Relaxed surfaces of Th2Pt2Au (P4/mbm)

Miller indices refer to the conventional cell with roughly a = 7.9 Å, c = 3.8 Å. A slab's termination, or an adsorbate's site, needn't be the most stable one. Unless it was free, the lattice is the bulk crystal's, which may come from another functional.

A (201) slab with H added as an adsorbate (8 Au, 1 H, 16 Pt and 16 Th atoms), relaxed in r2SCAN with the first 20 atoms held:
41
Lattice="7.8268 0 0 0 10.9096 0 0 0 25.2017" pbc="T T F"
Pt 5.008 4.774 6.797
Pt 6.732 10.229 6.797
Th 5.116 1.64 6.982
Th 6.625 7.095 6.982
Th 1.339 0.784 7.682
Au 0.053 4.277 7.68
Th 2.575 6.238 7.682
Au 3.86 9.731 7.68
Pt 2.869 3.199 7.878
Pt 1.044 8.654 7.878
Pt 6.789 1.886 9.204
Pt 4.951 7.341 9.204
Th 5.264 4.321 9.606
Th 6.476 9.775 9.606
Au 3.981 1.142 9.995
Au 7.759 6.596 9.995
Th 1.422 3.452 10.4
Th 2.491 8.907 10.4
Pt 1.017 0.486 10.618
Pt 2.897 5.94 10.618
Pt 6.812 4.502 12.082
Pt 4.934 9.935 12.099
Th 6.404 1.524 12.284
Th 5.298 6.989 12.3
Au 3.877 3.867 12.71
Au 0.048 9.385 12.807
Th 2.569 0.652 13.096
Th 1.362 6.149 13.092
Pt 1.081 3.145 13.459
Pt 2.846 8.572 13.53
Pt 6.79 7.141 14.722
Pt 4.948 1.752 14.8
Au 7.823 0.832 14.953
Th 6.501 4.158 15.009
Au 3.961 6.162 15.014
Th 5.315 9.647 15.122
Th 2.72 3.33 15.71
Th 1.089 8.805 15.816
Pt 2.814 0.162 15.882
Pt 1.101 5.634 15.895
H 6.936 9.443 16.735

A (201) slab with H added as an adsorbate (8 Au, 1 H, 16 Pt and 16 Th atoms), relaxed in r2SCAN with the first 20 atoms held:
41
Lattice="7.8268 0 0 0 10.9096 0 0 0 25.2017" pbc="T T F"
Pt 5.008 4.774 6.797
Pt 6.732 10.229 6.797
Th 5.116 1.64 6.982
Th 6.625 7.095 6.982
Th 1.339 0.784 7.682
Au 0.053 4.277 7.68
Th 2.575 6.238 7.682
Au 3.86 9.731 7.68
Pt 2.869 3.199 7.878
Pt 1.044 8.654 7.878
Pt 6.789 1.886 9.204
Pt 4.951 7.341 9.204
Th 5.264 4.321 9.606
Th 6.476 9.775 9.606
Au 3.981 1.142 9.995
Au 7.759 6.596 9.995
Th 1.422 3.452 10.4
Th 2.491 8.907 10.4
Pt 1.017 0.486 10.618
Pt 2.897 5.94 10.618
Pt 6.797 4.486 12.093
Pt 4.938 9.959 12.075
Th 6.416 1.529 12.309
Th 5.338 6.982 12.309
Au 3.848 3.892 12.743
Au 0.059 9.283 12.703
Th 2.57 0.662 13.087
Th 1.354 6.126 13.112
Pt 1.047 3.109 13.48
Pt 2.898 8.563 13.479
Pt 4.966 1.781 14.818
Pt 6.757 7.23 14.826
Au 7.804 0.703 15.006
Au 3.934 6.138 15.03
Th 5.274 9.661 15.004
Th 6.475 4.193 15.061
Th 2.647 3.313 15.741
Th 1.233 8.733 15.718
Pt 2.829 0.203 15.887
Pt 1.104 5.727 15.97
H 0.473 4.241 16.799

A (201) slab with H added as an adsorbate (8 Au, 1 H, 16 Pt and 16 Th atoms), relaxed in r2SCAN with the first 20 atoms held:
41
Lattice="7.8268 0 0 0 10.9096 0 0 0 25.2017" pbc="T T F"
Pt 5.008 4.774 6.797
Pt 6.732 10.229 6.797
Th 5.116 1.64 6.982
Th 6.625 7.095 6.982
Th 1.339 0.784 7.682
Au 0.053 4.277 7.68
Th 2.575 6.238 7.682
Au 3.86 9.731 7.68
Pt 2.869 3.199 7.878
Pt 1.044 8.654 7.878
Pt 6.789 1.886 9.204
Pt 4.951 7.341 9.204
Th 5.264 4.321 9.606
Th 6.476 9.775 9.606
Au 3.981 1.142 9.995
Au 7.759 6.596 9.995
Th 1.422 3.452 10.4
Th 2.491 8.907 10.4
Pt 1.017 0.486 10.618
Pt 2.897 5.94 10.618
Pt 6.819 4.492 12.09
Pt 4.921 9.952 12.083
Th 6.407 1.527 12.311
Th 5.341 6.982 12.294
Au 3.853 3.782 12.624
Au 0.072 9.243 12.662
Th 2.571 0.675 13.09
Th 1.355 6.121 13.099
Pt 1.044 3.105 13.515
Pt 2.881 8.546 13.514
Pt 4.977 1.793 14.83
Pt 6.865 7.238 14.764
Au 7.768 0.717 15.017
Au 4.002 6.179 14.985
Th 5.239 9.637 15.008
Th 6.508 4.205 15.056
Th 2.727 3.419 15.701
Th 1.192 8.816 15.722
Pt 2.831 0.227 15.89
Pt 0.915 5.682 16.112
H 1.517 4.793 17.401

A (201) slab with CO added as an adsorbate (8 Au, 1 C, 1 O, 16 Pt and 16 Th atoms), relaxed in r2SCAN with the first 20 atoms held:
42
Lattice="7.8268 0 0 0 10.9096 0 0 0 25.2017" pbc="T T F"
Pt 5.008 4.774 6.797
Pt 6.732 10.229 6.797
Th 5.116 1.64 6.982
Th 6.625 7.095 6.982
Th 1.339 0.784 7.682
Au 0.053 4.277 7.68
Th 2.575 6.238 7.682
Au 3.86 9.731 7.68
Pt 2.869 3.199 7.878
Pt 1.044 8.654 7.878
Pt 6.789 1.886 9.204
Pt 4.951 7.341 9.204
Th 5.264 4.321 9.606
Th 6.476 9.775 9.606
Au 3.981 1.142 9.995
Au 7.759 6.596 9.995
Th 1.422 3.452 10.4
Th 2.491 8.907 10.4
Pt 1.017 0.486 10.618
Pt 2.897 5.94 10.618
Pt 6.824 4.489 12.071
Pt 4.955 9.945 12.079
Th 6.417 1.531 12.283
Th 5.324 6.994 12.316
Au 3.851 3.888 12.727
Au 0.048 9.255 12.661
Th 2.556 0.625 13.106
Th 1.361 6.142 13.099
Pt 1.067 3.095 13.464
Pt 2.842 8.557 13.479
Pt 4.945 1.815 14.761
Pt 6.813 7.106 14.757
Th 6.494 4.179 15.006
Au 3.945 6.175 15.014
Th 5.394 9.688 15.094
Au 7.796 1.01 15.151
Th 2.695 3.301 15.723
Pt 2.889 0.19 15.84
Pt 1.106 5.591 15.92
Th 1.207 8.737 15.947
C 7.126 10.238 16.578
O 0.122 10.002 17.537

A (201) slab with CO added as an adsorbate (8 Au, 1 C, 1 O, 16 Pt and 16 Th atoms), relaxed in r2SCAN with the first 20 atoms held:
42
Lattice="7.8268 0 0 0 10.9096 0 0 0 25.2017" pbc="T T F"
Pt 5.008 4.774 6.797
Pt 6.732 10.229 6.797
Th 5.116 1.64 6.982
Th 6.625 7.095 6.982
Th 1.339 0.784 7.682
Au 0.053 4.277 7.68
Th 2.575 6.238 7.682
Au 3.86 9.731 7.68
Pt 2.869 3.199 7.878
Pt 1.044 8.654 7.878
Pt 6.789 1.886 9.204
Pt 4.951 7.341 9.204
Th 5.264 4.321 9.606
Th 6.476 9.775 9.606
Au 3.981 1.142 9.995
Au 7.759 6.596 9.995
Th 1.422 3.452 10.4
Th 2.491 8.907 10.4
Pt 1.017 0.486 10.618
Pt 2.897 5.94 10.618
Pt 6.811 4.475 12.088
Pt 4.936 9.953 12.072
Th 6.413 1.532 12.31
Th 5.326 6.971 12.302
Au 0.055 9.297 12.699
Au 3.855 3.894 12.756
Th 2.564 0.675 13.085
Th 1.326 6.137 13.076
Pt 1.065 3.113 13.48
Pt 2.863 8.583 13.466
Pt 4.961 1.74 14.789
Pt 6.813 7.221 14.786
Au 7.795 0.696 14.992
Th 5.263 9.631 14.999
Th 6.408 4.205 15.13
Au 3.996 6.292 15.05
Th 2.63 3.323 15.813
Th 1.231 8.779 15.75
Pt 2.842 0.198 15.883
Pt 1.34 5.925 15.981
C 0.606 4.232 16.929
O 7.254 4.053 17.334

A (201) slab (8 Au, 16 Pt and 16 Th atoms), relaxed in r2SCAN with the first 20 atoms held:
40
Lattice="7.8268 0 0 0 10.9096 0 0 0 25.2017" pbc="T T F"
Pt 5.008 4.774 6.797
Pt 6.732 10.229 6.797
Th 5.116 1.64 6.982
Th 6.625 7.095 6.982
Th 1.339 0.784 7.682
Au 0.053 4.277 7.68
Th 2.575 6.238 7.682
Au 3.86 9.731 7.68
Pt 2.869 3.199 7.878
Pt 1.044 8.654 7.878
Pt 6.789 1.886 9.204
Pt 4.951 7.341 9.204
Th 5.264 4.321 9.606
Th 6.476 9.775 9.606
Au 3.981 1.142 9.995
Au 7.759 6.596 9.995
Th 1.422 3.452 10.4
Th 2.491 8.907 10.4
Pt 1.017 0.486 10.618
Pt 2.897 5.94 10.618
Pt 6.816 4.491 12.083
Pt 4.926 9.947 12.083
Th 6.403 1.527 12.309
Th 5.338 6.98 12.308
Au 3.851 3.843 12.706
Au 0.067 9.298 12.699
Th 2.566 0.669 13.092
Th 1.351 6.122 13.094
Pt 1.046 3.102 13.504
Pt 2.871 8.556 13.505
Pt 4.96 1.789 14.835
Pt 6.781 7.248 14.83
Au 7.772 0.713 15.011
Th 6.495 4.205 15.022
Au 3.969 6.165 15.013
Th 5.246 9.659 15.02
Th 2.726 3.36 15.72
Th 1.187 8.818 15.717
Pt 2.817 0.214 15.905
Pt 1.093 5.667 15.903
